Relaxed surfaces of Ca7Y2S4BiLiF16 (Cmmm)

Miller indices refer to the conventional cell with roughly a = 5.5 Å, b = 63.2 Å, c = 5.5 Å. A slab's termination, or an adsorbate's site, needn't be the most stable one. Unless it was free, the lattice is the bulk crystal's, which may come from another functional.

A (010) slab (2 Bi, 14 Ca, 32 F, 2 Li, 8 S and 4 Y atoms), relaxed in r2SCAN+rVV10 with the first 46 atoms held:
62
Lattice="5.3977 0 0 0 5.4174 0 0 0 44.2192" pbc="T T F"
F 1.365 1.35 12.638
F 4.032 1.35 12.638
F 1.365 4.068 12.638
F 4.032 4.068 12.638
Ca 2.699 0 13.991
Ca 0 2.709 13.956
F 1.347 1.357 15.331
F 4.051 1.357 15.331
F 1.347 4.061 15.331
F 4.051 4.061 15.331
Ca 0 0 16.686
Ca 2.699 2.709 16.687
F 1.35 1.354 18.042
F 4.048 1.354 18.042
F 1.35 4.063 18.042
F 4.048 4.063 18.042
Ca 2.699 0 19.398
Ca 0 2.709 19.398
F 1.349 1.354 20.754
F 4.048 1.354 20.754
F 1.349 4.063 20.754
F 4.048 4.063 20.754
Ca 0 0 22.11
Ca 2.699 2.709 22.11
F 1.349 1.354 23.465
F 4.048 1.354 23.465
F 1.349 4.063 23.465
F 4.048 4.063 23.465
Ca 2.699 0 24.821
Ca 0 2.709 24.822
F 1.35 1.354 26.177
F 4.048 1.354 26.177
F 1.35 4.063 26.177
F 4.048 4.063 26.177
Ca 0 0 27.533
Ca 2.699 2.709 27.532
F 1.347 1.357 28.888
F 4.051 1.357 28.888
F 1.347 4.061 28.888
F 4.051 4.061 28.888
Ca 2.699 0 30.228
Ca 0 2.709 30.263
F 1.365 1.35 31.581
F 4.032 1.35 31.581
F 1.365 4.068 31.581
F 4.032 4.068 31.581
Bi 2.699 0 7.735
Li 0 2.709 8.048
S 0 0 8.128
S 2.699 2.709 8.113
S 2.699 0 10.304
S 0 2.709 10.371
Y 0 0 11.072
Y 2.699 2.709 11.073
Y 0 0 33.147
Y 2.699 2.709 33.146
S 0 2.709 33.848
S 2.699 0 33.915
S 0 0 36.091
S 2.699 2.709 36.106
Li 0 2.709 36.172
Bi 2.699 0 36.484
